Relaxed structures: P4mm BaTiO3(110) on Fddd Sc2Se3(001)

2 cells of BaTiO3(110) on 1 of Sc2Se3(001), with [1-1-1] along [110]; the film is strained by −3.6% and −4.8% in the plane and +3.0% along its normal. The learned potential PET-MAD placed the film on the substrate, for up to three pairs of terminations. DFT then relaxed up to 6 Å on each side of the interface, with the rest of the substrate held and the rest of the film rigid, and the same atoms of each slab alone.

The interface (14 Ba, 42 O, 16 Sc, 24 Se and 14 Ti atoms), relaxed in r2SCAN+rVV10:
110
Lattice="6.6451 0 0 2.197 6.2713 0 0 0 56" pbc="T T F"
Se 2.344 1.654 6.718
Se 6.494 4.615 6.716
Sc 4.418 3.141 7.089
Sc 3.322 0.005 8.584
Sc 7.741 3.138 8.574
Se 5.552 1.521 8.724
Se 3.286 4.755 8.726
Se 2.226 1.606 10.534
Se 6.619 4.666 10.534
Sc 4.42 3.136 10.627
Se 5.53 1.603 12.506
Sc 1.099 3.136 12.482
Se 3.312 4.668 12.506
Sc 0 0 14.365
Se 2.2 1.583 14.392
Sc 4.421 3.136 14.419
Se 6.643 4.688 14.392
Se 5.566 1.554 16.279
Sc 1.099 3.136 16.302
Se 3.276 4.718 16.279
Sc 0 0 18.233
Se 2.178 1.582 18.257
Se 6.664 4.689 18.257
Sc 3.322 0 20.116
Se 5.544 1.552 20.143
Se 3.298 4.719 20.143
Sc 1.099 3.136 20.17
Se 2.213 1.532 22.03
Se 6.629 4.739 22.03
Sc 0 0 22.053
Sc 5.519 6.268 23.935
Se 5.522 1.521 24.006
Se 3.322 4.735 24.003
Se 2.189 1.611 25.824
Se 6.652 4.643 25.82
Sc 4.42 3.133 25.91
Sc 2.203 6.26 25.927
Sc 3.351 0.007 27.525
Se 5.496 1.541 27.778
Se 3.334 4.699 27.791
O 5.482 6.204 29.442
O 7.68 3.044 29.481
Ba 1.016 0.688 30.469
Ba 5.447 3.814 30.464
O 3.357 2.317 30.716
Ti 1.999 3.735 30.731
O 7.756 5.481 30.713
Ti 4.283 0.643 30.864
O 5.546 1.534 32.087
O 3.341 4.682 32.123
O 7.72 3.077 32.18
O 5.5 6.215 32.175
O 1.082 0.727 33.587
Ti 6.537 2.238 33.578
Ba 3.249 2.274 33.608
O 5.506 3.858 33.588
Ti 4.278 5.349 33.568
Ba 7.679 5.397 33.608
O 5.503 1.5 34.985
O 3.272 4.632 35.002
O 7.713 3.068 35.058
O 5.497 6.209 35.067
Ba 1.031 0.699 36.478
Ti 4.297 0.678 36.475
O 3.31 2.289 36.483
Ti 2.073 3.814 36.475
Ba 5.452 3.835 36.478
O 7.731 5.424 36.483
O 1.076 3.067 37.904
O 5.497 6.202 37.904
O 5.51 1.5 37.958
O 3.286 4.636 37.958
O 1.099 0.721 39.38
Ti 6.508 2.246 39.372
Ba 3.242 2.267 39.375
O 5.52 3.857 39.38
Ti 4.284 5.381 39.372
Ba 7.663 5.403 39.375
O 5.511 1.499 40.801
O 3.287 4.635 40.801
O 1.076 3.068 40.855
O 5.497 6.203 40.855
Ba 1.031 0.699 42.272
Ti 4.297 0.678 42.269
O 3.31 2.289 42.277
Ti 2.073 3.814 42.269
Ba 5.452 3.835 42.272
O 7.731 5.424 42.277
O 1.076 3.067 43.698
O 5.497 6.202 43.698
O 5.51 1.5 43.752
O 3.286 4.636 43.752
Ba 3.25 2.261 45.134
Ba 7.671 5.397 45.134
O 1.09 0.723 45.177
Ti 6.504 2.216 45.187
O 5.511 3.858 45.177
Ti 4.28 5.352 45.187
O 5.553 1.533 46.638
O 1.075 3.071 46.588
O 3.329 4.669 46.638
O 5.496 6.207 46.588
Ti 4.223 0.591 47.986
Ti 1.999 3.727 47.986
O 3.402 2.367 48.119
O 7.824 5.502 48.119
Ba 1.062 0.706 48.239
Ba 5.483 3.842 48.239
O 7.681 3.046 49.287
O 5.457 6.181 49.287

The strained slab of P4mm BaTiO3(110) alone (14 Ba, 42 O and 14 Ti atoms), relaxed in r2SCAN+rVV10:
70
Lattice="6.6451 0 0 2.197 6.2713 0 0 0 33.6" pbc="T T F"
O 7.673 3.036 6.898
O 5.449 6.171 6.899
Ba 1.058 0.701 7.947
Ba 5.479 3.836 7.946
O 3.396 2.359 8.066
O 7.817 5.494 8.066
Ti 4.221 0.587 8.187
Ti 1.997 3.723 8.187
O 5.553 1.531 9.534
O 3.329 4.667 9.534
O 1.076 3.069 9.596
O 5.497 6.205 9.596
O 1.087 0.72 11.003
Ti 6.507 2.212 10.995
Ba 3.253 2.259 11.026
O 5.508 3.855 11.003
Ti 4.283 5.347 10.994
Ba 7.674 5.395 11.026
O 5.498 1.49 12.416
O 3.274 4.625 12.416
O 7.716 3.063 12.486
O 5.492 6.198 12.486
Ba 1.028 0.69 13.902
Ti 4.294 0.669 13.899
O 3.306 2.28 13.907
Ti 2.07 3.805 13.899
Ba 5.449 3.826 13.902
O 7.727 5.415 13.907
O 1.073 3.058 15.328
O 5.494 6.193 15.328
O 5.506 1.491 15.382
O 3.283 4.626 15.382
O 1.096 0.712 16.804
Ti 6.504 2.237 16.796
Ba 3.238 2.258 16.799
O 5.517 3.847 16.804
Ti 4.28 5.372 16.796
Ba 7.659 5.394 16.799
O 5.507 1.49 18.225
O 3.283 4.625 18.225
O 1.072 3.059 18.279
O 5.493 6.194 18.279
Ba 1.028 0.69 19.696
Ti 4.294 0.669 19.693
O 3.306 2.28 19.701
Ti 2.07 3.805 19.693
Ba 5.449 3.826 19.696
O 7.727 5.415 19.701
O 1.073 3.058 21.122
O 5.494 6.193 21.122
O 5.506 1.491 21.176
O 3.283 4.626 21.176
O 1.086 0.714 22.601
Ti 6.5 2.207 22.611
Ba 3.247 2.252 22.558
O 5.508 3.849 22.601
Ti 4.276 5.343 22.611
Ba 7.668 5.388 22.558
O 7.717 3.062 24.012
O 5.493 6.197 24.012
O 5.549 1.524 24.062
O 3.325 4.66 24.062
Ti 4.219 0.582 25.41
Ti 1.995 3.717 25.41
O 3.399 2.358 25.543
O 7.82 5.493 25.543
Ba 1.059 0.697 25.662
Ba 5.48 3.833 25.662
O 7.678 3.036 26.711
O 5.454 6.172 26.711
